Relaxed surfaces of LaY2In3O9 (P63cm)

Miller indices refer to the conventional cell with roughly a = 6.4 Å, c = 12.4 Å. A slab's termination, or an adsorbate's site, needn't be the most stable one. Unless it was free, the lattice is the bulk crystal's, which may come from another functional.

A (11-20) slab (18 In, 6 La, 54 O and 12 Y atoms), relaxed in r2SCAN:
90
Lattice="11.0554 0 0 0 12.3671 0 0 0 24.4031" pbc="T T F"
O 0 1.873 7.91
O 3.677 1.987 7.979
O 7.379 1.987 7.979
O 3.433 10.348 7.967
O 7.622 10.348 7.967
O 0 10.228 8.2
In 0 12.226 8.196
In 3.627 12.341 8.184
In 7.429 12.341 8.184
La 5.528 3.273 8.949
O 1.848 6.726 8.997
O 9.207 6.726 8.997
La 5.528 9.53 9.014
Y 1.798 2.695 9.087
Y 9.257 2.695 9.087
O 5.528 5.729 9.076
Y 1.851 9.096 9.12
Y 9.205 9.096 9.12
O 1.814 0.252 9.244
O 9.241 0.252 9.244
O 5.528 12.089 9.162
O 0 4.038 9.691
In 0 6.189 9.804
In 3.647 6.158 9.914
In 7.409 6.158 9.914
O 3.819 8.318 10.036
O 7.236 8.318 10.036
O 3.405 4.028 10.097
O 7.651 4.028 10.097
O 0 8.361 10.204
O 5.528 2.097 11.014
O 2.075 10.252 11.076
O 8.98 10.252 11.076
O 1.782 2.061 11.214
O 9.273 2.061 11.214
In 1.864 12.322 11.34
In 5.528 12.345 11.304
In 9.192 12.322 11.34
O 5.528 10.257 11.379
O 0 5.88 12.029
O 3.701 6.482 12.083
O 7.355 6.482 12.083
Y 3.705 2.878 12.192
Y 7.35 2.878 12.192
La 0 3.333 12.167
Y 3.705 9.062 12.211
Y 7.35 9.062 12.211
La 0 9.516 12.236
O 3.701 0.299 12.321
O 7.355 0.299 12.321
O 0 12.063 12.374
O 5.528 4.074 13.024
In 1.864 6.138 13.063
In 9.192 6.138 13.063
In 5.528 6.162 13.099
O 1.782 8.245 13.189
O 9.273 8.245 13.189
O 2.075 4.068 13.327
O 8.98 4.068 13.327
O 5.528 8.28 13.389
O 0 2.177 14.199
O 3.405 10.212 14.306
O 7.651 10.212 14.306
O 3.819 2.134 14.367
O 7.236 2.134 14.367
In 3.647 12.341 14.489
In 7.409 12.341 14.489
In 0 0.005 14.599
O 0 10.222 14.712
O 5.528 5.905 15.241
O 1.814 6.436 15.159
O 9.241 6.436 15.159
Y 1.851 2.913 15.283
Y 9.205 2.913 15.283
Y 1.798 8.878 15.316
Y 9.257 8.878 15.316
O 5.528 11.913 15.327
O 1.848 0.542 15.406
O 9.207 0.542 15.406
La 5.528 3.346 15.389
La 5.528 9.457 15.454
O 0 4.044 16.203
In 0 6.043 16.207
In 3.627 6.158 16.219
In 7.429 6.158 16.219
O 3.433 4.165 16.436
O 7.622 4.165 16.436
O 3.677 8.17 16.424
O 7.379 8.17 16.424
O 0 8.057 16.494

A (11-20) slab with OH added as an adsorbate (1 H, 18 In, 6 La, 55 O and 12 Y atoms, net moment 1 μB), relaxed in r2SCAN with the first 51 atoms held:
92
Lattice="11.0554 0 0 0 12.3671 0 0 0 24.4031" pbc="T T F"
O 0 1.873 6.66
O 3.677 1.987 6.729
O 7.379 1.987 6.729
O 3.433 10.348 6.717
O 7.622 10.348 6.717
O 0 10.228 6.95
In 0 12.226 6.946
In 3.627 12.341 6.934
In 7.429 12.341 6.934
La 5.528 3.273 7.699
O 1.848 6.726 7.747
O 9.207 6.726 7.747
Y 1.798 2.695 7.837
Y 9.257 2.695 7.837
O 5.528 5.729 7.826
La 5.528 9.53 7.764
Y 1.851 9.096 7.87
Y 9.205 9.096 7.87
O 5.528 12.089 7.912
O 1.814 0.252 7.994
O 9.241 0.252 7.994
O 0 4.038 8.441
In 0 6.189 8.554
In 3.647 6.158 8.664
In 7.409 6.158 8.664
O 3.405 4.028 8.847
O 7.651 4.028 8.847
O 3.819 8.318 8.786
O 7.236 8.318 8.786
O 0 8.361 8.954
O 5.528 2.097 9.764
O 2.075 10.252 9.826
O 8.98 10.252 9.826
O 1.782 2.061 9.964
O 9.273 2.061 9.964
O 5.528 10.257 10.129
In 1.864 12.322 10.09
In 5.528 12.345 10.054
In 9.192 12.322 10.09
O 0 5.88 10.779
O 3.701 6.482 10.833
O 7.355 6.482 10.833
Y 3.705 2.878 10.942
Y 7.35 2.878 10.942
La 0 3.333 10.917
Y 3.705 9.062 10.961
Y 7.35 9.062 10.961
La 0 9.516 10.986
O 3.701 0.299 11.071
O 7.355 0.299 11.071
O 0 12.063 11.124
O 5.527 4.046 11.749
In 5.528 6.158 11.82
In 1.882 6.136 11.876
In 9.173 6.136 11.877
O 1.777 8.237 11.952
O 9.279 8.236 11.955
O 2.073 4.06 12.077
O 8.983 4.06 12.077
O 5.528 8.302 12.117
O 0.001 2.171 12.952
O 3.381 10.24 13.02
O 7.672 10.24 13.019
O 3.823 2.115 13.134
O 7.231 2.117 13.131
In 3.661 12.333 13.23
In 7.397 12.335 13.23
In 0 0.017 13.332
O 0.001 10.258 13.466
O 5.528 5.907 13.884
Y 1.857 2.967 14.048
Y 9.197 2.962 14.046
O 1.896 6.425 13.992
O 9.153 6.424 13.995
O 1.864 0.568 14.15
Y 1.815 8.868 14.085
Y 9.238 8.87 14.086
O 5.528 11.913 14.068
O 9.195 0.566 14.151
La 5.529 3.403 14.157
La 5.529 9.444 14.201
O 11.054 4.06 14.944
In 11.053 6.068 14.927
O 3.448 4.163 15.117
O 7.604 4.161 15.117
In 3.805 6.203 15.152
In 7.247 6.205 15.152
O -0.001 8.08 15.223
O 3.677 8.262 15.163
O 7.379 8.266 15.167
O 5.525 6.096 16.555
H 5.529 6.762 17.248

A (11-20) slab with OH added as an adsorbate (1 H, 18 In, 6 La, 55 O and 12 Y atoms, net moment 1 μB), relaxed in r2SCAN with the first 51 atoms held:
92
Lattice="11.0554 0 0 0 12.3671 0 0 0 24.4031" pbc="T T F"
O 0 1.873 6.66
O 3.677 1.987 6.729
O 7.379 1.987 6.729
O 3.433 10.348 6.717
O 7.622 10.348 6.717
O 0 10.228 6.95
In 0 12.226 6.946
In 3.627 12.341 6.934
In 7.429 12.341 6.934
La 5.528 3.273 7.699
O 1.848 6.726 7.747
O 9.207 6.726 7.747
Y 1.798 2.695 7.837
Y 9.257 2.695 7.837
O 5.528 5.729 7.826
La 5.528 9.53 7.764
Y 1.851 9.096 7.87
Y 9.205 9.096 7.87
O 5.528 12.089 7.912
O 1.814 0.252 7.994
O 9.241 0.252 7.994
O 0 4.038 8.441
In 0 6.189 8.554
In 3.647 6.158 8.664
In 7.409 6.158 8.664
O 3.405 4.028 8.847
O 7.651 4.028 8.847
O 3.819 8.318 8.786
O 7.236 8.318 8.786
O 0 8.361 8.954
O 5.528 2.097 9.764
O 2.075 10.252 9.826
O 8.98 10.252 9.826
O 1.782 2.061 9.964
O 9.273 2.061 9.964
O 5.528 10.257 10.129
In 1.864 12.322 10.09
In 5.528 12.345 10.054
In 9.192 12.322 10.09
O 0 5.88 10.779
O 3.701 6.482 10.833
O 7.355 6.482 10.833
Y 3.705 2.878 10.942
Y 7.35 2.878 10.942
La 0 3.333 10.917
Y 3.705 9.062 10.961
Y 7.35 9.062 10.961
La 0 9.516 10.986
O 3.701 0.299 11.071
O 7.355 0.299 11.071
O 0 12.063 11.124
O 5.537 4.074 11.792
In 1.865 6.136 11.807
In 9.203 6.142 11.868
In 5.516 6.168 11.901
O 1.782 8.262 11.903
O 9.269 8.241 11.958
O 2.073 4.047 12.06
O 8.967 4.067 12.083
O 5.533 8.285 12.138
O 11.035 2.151 12.932
O 3.402 10.226 13.029
O 3.834 2.105 13.107
O 7.236 2.105 13.146
O 7.67 10.226 13.05
In 3.655 12.331 13.231
In 7.388 12.318 13.237
In 11.052 0.007 13.325
O 11.052 10.252 13.436
O 1.826 6.45 13.851
Y 1.845 2.913 14.021
O 9.314 6.404 13.986
Y 1.806 8.871 14.047
O 1.848 0.544 14.143
Y 9.224 2.981 14.054
O 5.472 5.935 14.062
Y 9.288 8.855 14.096
O 5.526 11.882 14.073
O 9.187 0.561 14.153
La 5.501 3.385 14.158
La 5.512 9.399 14.23
O 0.017 4.03 14.891
In 7.43 6.164 14.945
O 3.47 4.098 15.111
In 0.16 6.06 15.141
O 7.603 4.162 15.177
In 3.463 6.16 15.175
O 0.015 8.137 15.22
O 3.672 8.218 15.158
O 7.396 8.177 15.174
O 1.803 6.096 16.63
H 1.744 6.944 17.084

A (11-20) slab with OH added as an adsorbate (1 H, 18 In, 6 La, 55 O and 12 Y atoms, net moment 1 μB), relaxed in r2SCAN with the first 51 atoms held:
92
Lattice="11.0554 0 0 0 12.3671 0 0 0 24.4031" pbc="T T F"
O 0 1.873 6.66
O 3.677 1.987 6.729
O 7.379 1.987 6.729
O 3.433 10.348 6.717
O 7.622 10.348 6.717
O 0 10.228 6.95
In 0 12.226 6.946
In 3.627 12.341 6.934
In 7.429 12.341 6.934
La 5.528 3.273 7.699
O 1.848 6.726 7.747
O 9.207 6.726 7.747
Y 1.798 2.695 7.837
Y 9.257 2.695 7.837
O 5.528 5.729 7.826
La 5.528 9.53 7.764
Y 1.851 9.096 7.87
Y 9.205 9.096 7.87
O 5.528 12.089 7.912
O 1.814 0.252 7.994
O 9.241 0.252 7.994
O 0 4.038 8.441
In 0 6.189 8.554
In 3.647 6.158 8.664
In 7.409 6.158 8.664
O 3.405 4.028 8.847
O 7.651 4.028 8.847
O 3.819 8.318 8.786
O 7.236 8.318 8.786
O 0 8.361 8.954
O 5.528 2.097 9.764
O 2.075 10.252 9.826
O 8.98 10.252 9.826
O 1.782 2.061 9.964
O 9.273 2.061 9.964
O 5.528 10.257 10.129
In 1.864 12.322 10.09
In 5.528 12.345 10.054
In 9.192 12.322 10.09
O 0 5.88 10.779
O 3.701 6.482 10.833
O 7.355 6.482 10.833
Y 3.705 2.878 10.942
Y 7.35 2.878 10.942
La 0 3.333 10.917
Y 3.705 9.062 10.961
Y 7.35 9.062 10.961
La 0 9.516 10.986
O 3.701 0.299 11.071
O 7.355 0.299 11.071
O 0 12.063 11.124
O 5.539 4.061 11.783
In 1.863 6.142 11.812
In 9.199 6.192 11.83
In 5.53 6.161 11.85
O 1.789 8.245 11.935
O 9.28 8.283 11.989
O 2.055 4.063 12.083
O 8.983 4.101 12.067
O 5.509 8.271 12.147
O 7.57 10.225 12.915
O 10.995 2.159 12.986
O 3.817 2.152 13.108
O 3.405 10.233 13.057
O 7.308 2.117 13.152
In 3.656 12.356 13.237
In 7.397 12.312 13.261
In 0.089 12.365 13.319
O 0.063 10.256 13.438
O 1.82 6.44 13.91
O 9.236 6.379 13.93
Y 1.855 2.94 14.049
Y 9.2 3.068 14.037
O 5.522 5.872 13.985
La 5.531 3.327 14.144
Y 1.812 8.884 14.059
O 5.514 11.967 14.099
O 9.272 0.5 14.163
O 1.877 0.586 14.181
Y 9.233 9.059 14.154
La 5.547 9.493 14.205
O 0.019 4.087 14.958
In 11.054 6.098 14.957
In 3.636 6.163 14.965
In 7.414 6.179 14.958
O 7.35 8.177 15.147
O 3.44 4.164 15.185
O 7.598 4.183 15.213
O 11.05 8.108 15.234
O 3.691 8.174 15.167
O 8.553 11.014 15.288
H 8.95 11.463 16.041

A (11-20) slab (18 In, 6 La, 54 O and 12 Y atoms), relaxed in HSE06+D4 with the first 51 atoms held:
90
Lattice="11.0554 0 0 0 12.3671 0 0 0 24.4031" pbc="T T F"
O 0 1.873 6.66
O 3.677 1.987 6.729
O 7.379 1.987 6.729
O 3.433 10.348 6.717
O 7.622 10.348 6.717
O 0 10.228 6.95
In 0 12.226 6.946
In 3.627 12.341 6.934
In 7.429 12.341 6.934
La 5.528 3.273 7.699
O 1.848 6.726 7.747
O 9.207 6.726 7.747
Y 1.798 2.695 7.837
Y 9.257 2.695 7.837
O 5.528 5.729 7.826
La 5.528 9.53 7.764
Y 1.851 9.096 7.87
Y 9.205 9.096 7.87
O 5.528 12.089 7.912
O 1.814 0.252 7.994
O 9.241 0.252 7.994
O 0 4.038 8.441
In 0 6.189 8.554
In 3.647 6.158 8.664
In 7.409 6.158 8.664
O 3.405 4.028 8.847
O 7.651 4.028 8.847
O 3.819 8.318 8.786
O 7.236 8.318 8.786
O 0 8.361 8.954
O 5.528 2.097 9.764
O 2.075 10.252 9.826
O 8.98 10.252 9.826
O 1.782 2.061 9.964
O 9.273 2.061 9.964
O 5.528 10.257 10.129
In 1.864 12.322 10.09
In 5.528 12.345 10.054
In 9.192 12.322 10.09
O 0 5.88 10.779
O 3.701 6.482 10.833
O 7.355 6.482 10.833
Y 3.705 2.878 10.942
Y 7.35 2.878 10.942
La 0 3.333 10.917
Y 3.705 9.062 10.961
Y 7.35 9.062 10.961
La 0 9.516 10.986
O 3.701 0.299 11.071
O 7.355 0.299 11.071
O 0 12.063 11.124
O 5.528 4.075 11.753
In 1.863 6.139 11.782
In 9.192 6.139 11.782
In 5.528 6.162 11.816
O 1.78 8.244 11.911
O 9.276 8.244 11.911
O 2.071 4.071 12.05
O 8.984 4.071 12.05
O 5.528 8.279 12.115
O 0 2.185 12.926
O 3.405 10.208 13.03
O 7.65 10.208 13.03
O 3.82 2.139 13.096
O 7.235 2.139 13.096
In 3.648 12.341 13.213
In 7.407 12.341 13.213
In 0 0.005 13.321
O 0 10.218 13.43
O 5.528 5.9 13.939
O 1.815 6.433 13.862
O 9.24 6.433 13.862
Y 1.853 2.916 13.99
Y 9.203 2.916 13.99
Y 1.798 8.872 14.023
Y 9.257 8.872 14.023
O 5.528 11.899 14.022
O 1.847 0.542 14.101
O 9.208 0.542 14.101
La 5.528 3.364 14.087
La 5.528 9.455 14.151
O 0 4.055 14.904
In 0 6.042 14.887
In 3.628 6.158 14.902
In 7.427 6.158 14.902
O 3.438 4.176 15.13
O 7.617 4.176 15.13
O 3.679 8.159 15.11
O 7.376 8.159 15.11
O 0 8.045 15.182
